Relaxed structures from a DFT study of these cases, among others:
- a bilayer of H-MoSTe (Te-Mo-S from the bottom) on WSe2 in AbA BaB stacking; sites lettered from the bottom, anions in capitals, strained to a common lattice
- a bilayer of H-MoSTe (Te-Mo-S from the bottom) on WSe2 in AbA CbC stacking; sites lettered from the bottom, anions in capitals, strained to a common lattice
- a bilayer of H-MoSTe (Te-Mo-S from the bottom) on WSe2 midway between AbA BaB and AbA CbC stacking; sites lettered from the bottom, anions in capitals, strained to a common lattice
- a bilayer of H-MoSTe (Te-Mo-S from the bottom) on WSe2 in AbA AcA stacking; sites lettered from the bottom, anions in capitals, strained to a common lattice
- a bilayer of H-MoSTe (Te-Mo-S from the bottom) on WSe2 sliding from AbA BaB to AbA CbC stacking; sites lettered from the bottom, anions in capitals, strained to a common lattice
- a bilayer of H-MoSTe (Te-Mo-S from the bottom) on WSe2 with its upper layer shifted 1/6 of the cell's long diagonal from AbA AcA stacking; sites lettered from the bottom, anions in capitals, strained to a common lattice
- a bilayer of H-MoSTe (Te-Mo-S from the bottom) on WSe2 with its upper layer shifted 5/12 of the cell's long diagonal from AbA AcA stacking; sites lettered from the bottom, anions in capitals, strained to a common lattice
- a bilayer of H-MoSTe (Te-Mo-S from the bottom) on WSe2 with its upper layer shifted 7/12 of the cell's long diagonal from AbA AcA stacking; sites lettered from the bottom, anions in capitals, strained to a common lattice

They can include metastable forms, forms that only their symmetry keeps from distorting, and reference structures, such as a clean host or a free molecule. Many lattices were held, and may come from another functional.

A free-standing sheet (1 Mo, 1 S, 2 Se, 1 Te and 1 W atoms), relaxed in r2SCAN+rVV10:
6
Lattice="2.8795 -1.6625 0 2.8795 1.6625 0 0 0 24" pbc="T T F"
Se 0 0 6.635
W 1.92 0 8.294
Se 0 0 9.954
Te 0 0 13.982
Mo 3.839 0 15.886
S 0 0 17.365

A free-standing sheet (1 Mo, 1 S, 2 Se, 1 Te and 1 W atoms), relaxed in r2SCAN+rVV10 with the layers' lateral shift held:
6
Lattice="2.8795 -1.6625 0 2.8795 1.6625 0 0 0 24" pbc="T T F"
Se 0.002 0 6.755
W 1.92 0 8.414
Se 5.756 0 10.075
Te 0.963 0 13.862
Mo 4.799 0 15.766
S 0.957 0 17.245

A free-standing sheet (1 Mo, 1 S, 2 Se, 1 Te and 1 W atoms), relaxed in r2SCAN+rVV10:
6
Lattice="2.8795 -1.6625 0 2.8795 1.6625 0 0 0 24" pbc="T T F"
Se 0 0 6.927
W 1.92 0 8.586
Se 0 0 10.247
Te 1.92 0 13.69
Mo 0 0 15.594
S 1.92 0 17.073

A free-standing sheet (1 Mo, 1 S, 2 Se, 1 Te and 1 W atoms), relaxed in r2SCAN+rVV10 with the layers' lateral shift held:
6
Lattice="2.8795 -1.6625 0 2.8795 1.6625 0 0 0 24" pbc="T T F"
Se 5.757 0 6.889
W 1.92 0 8.548
Se 0.002 0 10.209
Te 2.398 0 13.728
Mo 0.48 0 15.631
S 2.401 0 17.111

A free-standing sheet (1 Mo, 1 S, 2 Se, 1 Te and 1 W atoms), relaxed in r2SCAN+rVV10 with the layers' lateral shift held:
6
Lattice="2.8795 -1.6625 0 2.8795 1.6625 0 0 0 24" pbc="T T F"
Se 5.758 0 6.838
W 1.92 0 8.497
Se 0.001 0 10.158
Te 2.879 0 13.779
Mo 0.96 0 15.682
S 2.88 0 17.162

A free-standing sheet (1 Mo, 1 S, 2 Se, 1 Te and 1 W atoms), relaxed in r2SCAN+rVV10 with the layers' lateral shift held:
6
Lattice="2.8795 -1.6625 0 2.8795 1.6625 0 0 0 24" pbc="T T F"
Se 0 0 6.824
W 1.92 0 8.483
Se 0 0 10.144
Te 3.36 0 13.793
Mo 1.44 0 15.696
S 3.359 0 17.176

A free-standing sheet (1 Mo, 1 S, 2 Se, 1 Te and 1 W atoms), relaxed in r2SCAN+rVV10:
6
Lattice="2.8795 -1.6625 0 2.8795 1.6625 0 0 0 24" pbc="T T F"
Se 0 0 6.833
W 1.92 0 8.492
Se 0 0 10.152
Te 3.839 0 13.785
Mo 1.92 0 15.687
S 3.839 0 17.167

A free-standing sheet (1 Mo, 1 S, 2 Se, 1 Te and 1 W atoms), relaxed in r2SCAN+rVV10 with the layers' lateral shift held:
6
Lattice="2.8795 -1.6625 0 2.8795 1.6625 0 0 0 24" pbc="T T F"
Se 5.757 0 6.73
W 1.92 0 8.389
Se 0.002 0 10.05
Te 4.797 0 13.887
Mo 2.88 0 15.79
S 4.801 0 17.27

A free-standing sheet (1 Mo, 1 S, 2 Se, 1 Te and 1 W atoms), relaxed in rev-vdW-DF2:
6
Lattice="2.8748 -1.6597 0 2.8748 1.6597 0 0 0 24" pbc="T T F"
Se 0 0 6.65
W 1.917 0 8.328
Se 0 0 10.009
Te 0 0 13.94
Mo 3.833 0 15.861
S 0 0 17.35

A free-standing sheet (1 Mo, 1 S, 2 Se, 1 Te and 1 W atoms), relaxed in rev-vdW-DF2 with the layers' lateral shift held:
6
Lattice="2.8748 -1.6597 0 2.8748 1.6597 0 0 0 24" pbc="T T F"
Se 0.003 0 6.765
W 1.916 0 8.443
Se 5.747 0 10.124
Te 0.962 0 13.825
Mo 4.791 0 15.746
S 0.955 0 17.235

A free-standing sheet (1 Mo, 1 S, 2 Se, 1 Te and 1 W atoms), relaxed in rev-vdW-DF2:
6
Lattice="2.8748 -1.6597 0 2.8748 1.6597 0 0 0 24" pbc="T T F"
Se 0 0 6.951
W 1.917 0 8.629
Se 0 0 10.311
Te 1.917 0 13.638
Mo 0 0 15.56
S 1.917 0 17.049

A free-standing sheet (1 Mo, 1 S, 2 Se, 1 Te and 1 W atoms), relaxed in rev-vdW-DF2 with the layers' lateral shift held:
6
Lattice="2.8748 -1.6597 0 2.8748 1.6597 0 0 0 24" pbc="T T F"
Se 5.747 0 6.909
W 1.917 0 8.588
Se 0.002 0 10.27
Te 2.394 0 13.68
Mo 0.479 0 15.601
S 2.398 0 17.09

A free-standing sheet (1 Mo, 1 S, 2 Se, 1 Te and 1 W atoms), relaxed in rev-vdW-DF2 with the layers' lateral shift held:
6
Lattice="2.8748 -1.6597 0 2.8748 1.6597 0 0 0 24" pbc="T T F"
Se 5.748 0 6.854
W 1.917 0 8.533
Se 0.001 0 10.214
Te 2.874 0 13.736
Mo 0.958 0 15.656
S 2.876 0 17.146

A free-standing sheet (1 Mo, 1 S, 2 Se, 1 Te and 1 W atoms), relaxed in rev-vdW-DF2 with the layers' lateral shift held:
6
Lattice="2.8748 -1.6597 0 2.8748 1.6597 0 0 0 24" pbc="T T F"
Se 0 0 6.836
W 1.917 0 8.515
Se 0 0 10.196
Te 3.354 0 13.753
Mo 1.437 0 15.674
S 3.354 0 17.164

A free-standing sheet (1 Mo, 1 S, 2 Se, 1 Te and 1 W atoms), relaxed in rev-vdW-DF2:
6
Lattice="2.8748 -1.6597 0 2.8748 1.6597 0 0 0 24" pbc="T T F"
Se 0 0 6.846
W 1.917 0 8.525
Se 0 0 10.205
Te 3.833 0 13.744
Mo 1.917 0 15.664
S 3.833 0 17.154

A free-standing sheet (1 Mo, 1 S, 2 Se, 1 Te and 1 W atoms), relaxed in rev-vdW-DF2 with the layers' lateral shift held:
6
Lattice="2.8748 -1.6597 0 2.8748 1.6597 0 0 0 24" pbc="T T F"
Se 5.748 0 6.738
W 1.916 0 8.417
Se 0.001 0 10.097
Te 4.789 0 13.852
Mo 2.875 0 15.773
S 4.793 0 17.262

A free-standing sheet (1 Mo, 1 S, 2 Se, 1 Te and 1 W atoms), relaxed in optB86b-vdW:
6
Lattice="2.8724 -1.6584 0 2.8724 1.6584 0 0 0 24" pbc="T T F"
Se 0 0 6.646
W 1.915 0 8.325
Se 0 0 10.007
Te 0 0 13.943
Mo 3.83 0 15.864
S 0 0 17.354

A free-standing sheet (1 Mo, 1 S, 2 Se, 1 Te and 1 W atoms), relaxed in optB86b-vdW with the layers' lateral shift held:
6
Lattice="2.8724 -1.6584 0 2.8724 1.6584 0 0 0 24" pbc="T T F"
Se 0.003 0 6.759
W 1.915 0 8.438
Se 5.742 0 10.12
Te 0.961 0 13.829
Mo 4.787 0 15.751
S 0.955 0 17.241

A free-standing sheet (1 Mo, 1 S, 2 Se, 1 Te and 1 W atoms), relaxed in optB86b-vdW:
6
Lattice="2.8724 -1.6584 0 2.8724 1.6584 0 0 0 24" pbc="T T F"
Se 0 0 6.945
W 1.915 0 8.624
Se 0 0 10.307
Te 1.915 0 13.643
Mo 0 0 15.564
S 1.915 0 17.055

A free-standing sheet (1 Mo, 1 S, 2 Se, 1 Te and 1 W atoms), relaxed in optB86b-vdW with the layers' lateral shift held:
6
Lattice="2.8724 -1.6584 0 2.8724 1.6584 0 0 0 24" pbc="T T F"
Se 5.743 0 6.904
W 1.915 0 8.583
Se 0.002 0 10.265
Te 2.392 0 13.684
Mo 0.479 0 15.606
S 2.396 0 17.096

A free-standing sheet (1 Mo, 1 S, 2 Se, 1 Te and 1 W atoms), relaxed in optB86b-vdW with the layers' lateral shift held:
6
Lattice="2.8724 -1.6584 0 2.8724 1.6584 0 0 0 24" pbc="T T F"
Se 5.743 0 6.848
W 1.915 0 8.528
Se 0.001 0 10.21
Te 2.871 0 13.74
Mo 0.957 0 15.661
S 2.873 0 17.151

A free-standing sheet (1 Mo, 1 S, 2 Se, 1 Te and 1 W atoms), relaxed in optB86b-vdW with the layers' lateral shift held:
6
Lattice="2.8724 -1.6584 0 2.8724 1.6584 0 0 0 24" pbc="T T F"
Se 0 0 6.83
W 1.915 0 8.51
Se 0 0 10.191
Te 3.351 0 13.758
Mo 1.436 0 15.679
S 3.351 0 17.17

A free-standing sheet (1 Mo, 1 S, 2 Se, 1 Te and 1 W atoms), relaxed in optB86b-vdW:
6
Lattice="2.8724 -1.6584 0 2.8724 1.6584 0 0 0 24" pbc="T T F"
Se 0 0 6.839
W 1.915 0 8.519
Se 0 0 10.2
Te 3.83 0 13.75
Mo 1.915 0 15.67
S 3.83 0 17.161

A free-standing sheet (1 Mo, 1 S, 2 Se, 1 Te and 1 W atoms), relaxed in optB86b-vdW with the layers' lateral shift held:
6
Lattice="2.8724 -1.6584 0 2.8724 1.6584 0 0 0 24" pbc="T T F"
Se 5.743 0 6.733
W 1.915 0 8.413
Se 0.001 0 10.095
Te 4.785 0 13.855
Mo 2.873 0 15.776
S 4.789 0 17.266

A free-standing sheet (1 Mo, 1 S, 2 Se, 1 Te and 1 W atoms), relaxed in LDA:
6
Lattice="2.8332 -1.6357 0 2.8332 1.6357 0 0 0 24" pbc="T T F"
Se 0 0 6.677
W 1.889 0 8.34
Se 0 0 10.005
Te 0 0 13.944
Mo 3.778 0 15.85
S 0 0 17.323

A free-standing sheet (1 Mo, 1 S, 2 Se, 1 Te and 1 W atoms), relaxed in LDA with the layers' lateral shift held:
6
Lattice="2.8332 -1.6357 0 2.8332 1.6357 0 0 0 24" pbc="T T F"
Se 0.002 0 6.812
W 1.889 0 8.475
Se 5.664 0 10.141
Te 0.947 0 13.808
Mo 4.722 0 15.715
S 0.942 0 17.187

A free-standing sheet (1 Mo, 1 S, 2 Se, 1 Te and 1 W atoms), relaxed in LDA:
6
Lattice="2.8332 -1.6357 0 2.8332 1.6357 0 0 0 24" pbc="T T F"
Se 0 0 7.038
W 1.889 0 8.701
Se 0 0 10.369
Te 1.889 0 13.581
Mo 0 0 15.489
S 1.889 0 16.962

A free-standing sheet (1 Mo, 1 S, 2 Se, 1 Te and 1 W atoms), relaxed in LDA with the layers' lateral shift held:
6
Lattice="2.8332 -1.6357 0 2.8332 1.6357 0 0 0 24" pbc="T T F"
Se 5.664 0 6.989
W 1.889 0 8.652
Se 0.002 0 10.319
Te 2.359 0 13.631
Mo 0.472 0 15.538
S 2.363 0 17.011

A free-standing sheet (1 Mo, 1 S, 2 Se, 1 Te and 1 W atoms), relaxed in LDA with the layers' lateral shift held:
6
Lattice="2.8332 -1.6357 0 2.8332 1.6357 0 0 0 24" pbc="T T F"
Se 5.665 0 6.914
W 1.889 0 8.577
Se 0.001 0 10.243
Te 2.832 0 13.706
Mo 0.944 0 15.613
S 2.834 0 17.086

A free-standing sheet (1 Mo, 1 S, 2 Se, 1 Te and 1 W atoms), relaxed in LDA with the layers' lateral shift held:
6
Lattice="2.8332 -1.6357 0 2.8332 1.6357 0 0 0 24" pbc="T T F"
Se 0 0 6.883
W 1.889 0 8.546
Se 0 0 10.212
Te 3.305 0 13.738
Mo 1.416 0 15.643
S 3.305 0 17.117

A free-standing sheet (1 Mo, 1 S, 2 Se, 1 Te and 1 W atoms), relaxed in LDA:
6
Lattice="2.8332 -1.6357 0 2.8332 1.6357 0 0 0 24" pbc="T T F"
Se 0 0 6.889
W 1.889 0 8.553
Se 0 0 10.218
Te 3.778 0 13.731
Mo 1.889 0 15.637
S 3.778 0 17.11

A free-standing sheet (1 Mo, 1 S, 2 Se, 1 Te and 1 W atoms), relaxed in LDA with the layers' lateral shift held:
6
Lattice="2.8332 -1.6357 0 2.8332 1.6357 0 0 0 24" pbc="T T F"
Se 5.666 0 6.776
W 1.889 0 8.439
Se 0.001 0 10.104
Te 4.721 0 13.845
Mo 2.833 0 15.751
S 4.723 0 17.224

A free-standing sheet (1 Mo, 1 S, 2 Se, 1 Te and 1 W atoms), relaxed in r2SCAN+rVV10 with the layers' lateral shift held:
6
Lattice="2.8795 -1.6625 0 2.8795 1.6625 0 0 0 24" pbc="T T F"
Se 2.879 1.66 6.8
W 1.92 0 8.459
Se 2.88 -1.66 10.12
Te 2.879 0.412 13.817
Mo 0.96 0.416 15.72
S 2.88 0.418 17.2
